Relaxed point defects in Hf2GaN (P63/mmc)

Each is one defect in a periodic cell, named by the atoms that it adds and removes. Nearby atoms may have rearranged, and its site needn't be the most stable one. Unless it was free, the lattice is the bulk crystal's, which may come from another functional.

Os in place of one Hf atom (Ga18Hf35N18Os), relaxed in r2SCAN:
72
Lattice="-9.6138 0 0 4.8069 -8.3258 0 0 0 13.8295" pbc="T T T"
Hf -3.202 -7.402 1.263
Hf 0 -7.398 1.26
Hf 3.202 -7.402 1.263
Hf -4.807 -4.622 1.263
Hf -1.604 -4.626 1.254
Hf 1.604 -4.626 1.254
Hf -6.411 -1.851 1.26
Hf -3.202 -1.851 1.26
Hf 0 -1.849 1.254
Ga 0 -3.7 3.431
Ga -4.807 -6.476 3.462
Ga -1.625 -6.468 3.466
Ga 1.625 -6.468 3.466
Ga -6.405 -3.724 3.466
Ga -3.209 -3.724 3.466
Ga -8.03 -0.909 3.466
Ga -4.807 -0.925 3.458
Ga -1.584 -0.909 3.466
Hf -1.569 -4.606 5.645
Hf 1.569 -4.606 5.645
Hf 0 -1.889 5.645
Hf -3.225 -7.389 5.676
Hf 0 -7.396 5.656
Hf 3.225 -7.389 5.676
Hf -4.807 -4.649 5.676
Hf -6.413 -1.852 5.656
Hf -3.201 -1.852 5.656
N -1.627 -8.312 6.926
N 1.627 -8.312 6.926
N 0 -5.571 6.943
N -3.193 -5.544 6.916
N 3.193 -5.544 6.916
N -7.994 -2.765 6.943
N -4.807 -2.803 6.926
N -1.62 -2.765 6.943
N 0 -0.013 6.916
Hf -4.807 -0.925 8.146
Hf -1.638 -6.47 8.182
Hf 1.638 -6.47 8.182
Hf -6.397 -3.734 8.182
Hf -3.217 -3.734 8.182
Hf 0 -3.7 8.167
Hf -8.035 -0.897 8.182
Hf -1.579 -0.897 8.182
Os -4.807 -6.476 8.302
Ga 0 -7.452 10.353
Ga -3.316 -7.337 10.354
Ga 3.316 -7.337 10.354
Ga -4.807 -4.754 10.354
Ga -1.584 -4.615 10.369
Ga 1.584 -4.615 10.369
Ga 0 -1.872 10.369
Ga -6.364 -1.824 10.353
Ga -3.249 -1.824 10.353
Hf -1.609 -6.476 12.538
Hf 1.609 -6.476 12.538
Hf -6.406 -3.706 12.538
Hf -3.208 -3.706 12.538
Hf -8.015 -0.919 12.538
Hf -1.599 -0.919 12.538
Hf -4.807 -6.476 12.635
Hf 0 -3.7 12.564
Hf -4.807 -0.925 12.573
N -1.605 -8.324 13.827
N 1.605 -8.324 13.827
N 0 -5.558 13.811
N -3.19 -5.542 13.827
N 3.19 -5.542 13.827
N -8.005 -2.772 13.811
N -4.807 -2.778 13.827
N -1.609 -2.772 13.811
N 0 -0.017 13.827

Os in place of one Ga atom (Ga17Hf36N18Os), relaxed in r2SCAN:
72
Lattice="-9.6138 0 0 4.8069 -8.3258 0 0 0 13.8295" pbc="T T T"
N 0 -5.554 0.002
N -8.009 -2.774 0.002
N -4.807 -2.77 0.025
N -1.605 -2.774 0.002
N -6.404 -0.003 0.025
N -3.21 -0.003 0.025
Hf -1.596 -4.622 1.247
Hf 1.596 -4.622 1.247
Hf 0 -1.857 1.247
Hf -3.244 -7.378 1.25
Hf 0 -7.392 1.295
Hf 3.244 -7.378 1.25
Hf -4.807 -4.671 1.25
Hf -6.417 -1.854 1.295
Hf -3.197 -1.854 1.295
Os -4.807 -6.476 3.457
Ga -1.723 -6.425 3.457
Ga 1.723 -6.425 3.457
Ga -6.392 -3.83 3.457
Ga -3.222 -3.83 3.457
Ga 0 -3.7 3.457
Ga -4.807 -0.925 3.457
Ga -8.116 -0.845 3.457
Ga -1.498 -0.845 3.457
Hf 0 -7.392 5.62
Hf -6.417 -1.854 5.62
Hf -3.197 -1.854 5.62
Hf -3.244 -7.378 5.664
Hf 3.244 -7.378 5.664
Hf -4.807 -4.671 5.664
Hf -1.596 -4.622 5.668
Hf 1.596 -4.622 5.668
Hf 0 -1.857 5.668
N 0 -5.554 6.913
N -3.194 -5.545 6.921
N 3.194 -5.545 6.921
N -8.009 -2.774 6.913
N -4.807 -2.77 6.889
N -1.605 -2.774 6.913
N -6.404 -0.003 6.889
N -3.21 -0.003 6.889
N 0 -0.012 6.921
Hf -4.807 -6.476 8.193
Hf -1.597 -6.48 8.178
Hf 1.597 -6.48 8.178
Hf -6.408 -3.694 8.178
Hf -3.206 -3.694 8.178
Hf 0 -3.7 8.185
Hf -8.005 -0.928 8.178
Hf -4.807 -0.925 8.15
Hf -1.609 -0.928 8.178
Ga -3.197 -7.405 10.372
Ga 0 -7.418 10.372
Ga 3.197 -7.405 10.372
Ga -4.807 -4.616 10.372
Ga -1.614 -4.632 10.372
Ga 1.614 -4.632 10.372
Ga -6.394 -1.841 10.372
Ga -3.22 -1.841 10.372
Ga 0 -1.836 10.372
Hf -4.807 -6.476 12.551
Hf -1.597 -6.48 12.566
Hf 1.597 -6.48 12.566
Hf -6.408 -3.694 12.566
Hf -3.206 -3.694 12.566
Hf 0 -3.7 12.559
Hf -8.005 -0.928 12.566
Hf -4.807 -0.925 12.594
Hf -1.609 -0.928 12.566
N -3.194 -5.545 13.823
N 3.194 -5.545 13.823
N 0 -0.012 13.823

Os in place of one N atom (Ga18Hf36N17Os), relaxed in r2SCAN:
72
Lattice="-9.6138 0 0 4.8069 -8.3258 0 0 0 13.8295" pbc="T T T"
Os -3.617 -7.313 0.97
Hf 3.269 -7.408 1.127
Hf -4.847 -4.66 1.135
Hf -3.189 -1.857 1.15
Hf -0.02 -7.442 1.182
Hf -1.705 -4.7 1.213
Hf -6.429 -1.791 1.172
Hf -0.028 -1.764 1.205
Hf 1.522 -4.593 1.296
Hf -2.322 -7.925 3.176
Ga -4.698 -6.582 3.431
Ga 1.99 -6.474 3.383
Ga -0.49 -5.84 3.417
Ga -6.254 -3.998 3.407
Ga -3.447 -3.677 3.413
Ga -0.643 -3.342 3.384
Ga -8.044 -2.217 3.424
Ga -4.666 -1.028 3.394
Ga -1.808 -0.763 3.434
Hf 1.507 -4.594 5.497
Hf -0.062 -7.428 5.614
Hf -1.676 -4.631 5.625
Hf -6.44 -1.819 5.623
Hf -0.053 -1.814 5.63
Hf 3.167 -7.394 5.686
Hf -4.85 -4.626 5.685
Hf -3.244 -1.862 5.671
Hf -3.272 -7.378 5.789
N 4.746 -8.324 6.945
N -0.049 -5.548 6.891
N 3.13 -5.524 6.901
N -4.853 -2.776 6.934
N -1.648 -2.779 6.911
N 1.558 -2.771 6.889
N -3.253 0 6.92
N -3.255 -5.522 6.956
N -6.431 -0.006 6.977
Hf 1.54 -6.458 8.124
Hf -6.479 -3.69 8.146
Hf -0.036 -3.7 8.117
Hf -4.868 -6.462 8.22
Hf -1.641 -6.465 8.168
Hf -3.241 -3.7 8.194
Hf -8.059 -0.927 8.166
Hf -4.842 -0.925 8.195
Hf -1.64 -0.924 8.169
Ga -3.249 -7.44 10.334
Ga 3.098 -7.411 10.318
Ga -0.04 -7.347 10.339
Ga -4.898 -4.574 10.327
Ga -1.565 -4.626 10.344
Ga 1.534 -4.63 10.333
Ga -0.012 -1.861 10.34
Ga -6.527 -1.834 10.34
Ga -3.148 -1.845 10.319
Hf -4.882 -6.446 12.415
Hf -4.789 -0.962 12.434
Hf -1.684 -6.521 12.549
Hf 1.573 -6.479 12.537
Hf -6.467 -3.672 12.511
Hf -3.235 -3.687 12.458
Hf -1.647 -0.933 12.496
Hf -0.033 -3.677 12.562
Hf -8.048 -0.894 12.558
N -3.252 -5.509 13.676
N -4.835 -2.785 13.742
N -6.316 -0.048 13.662
N -3.272 -0.009 13.737
N -0.065 -5.566 13.753
N 3.124 -5.501 13.76
N -1.642 -2.832 13.766
N 1.572 -2.756 13.787
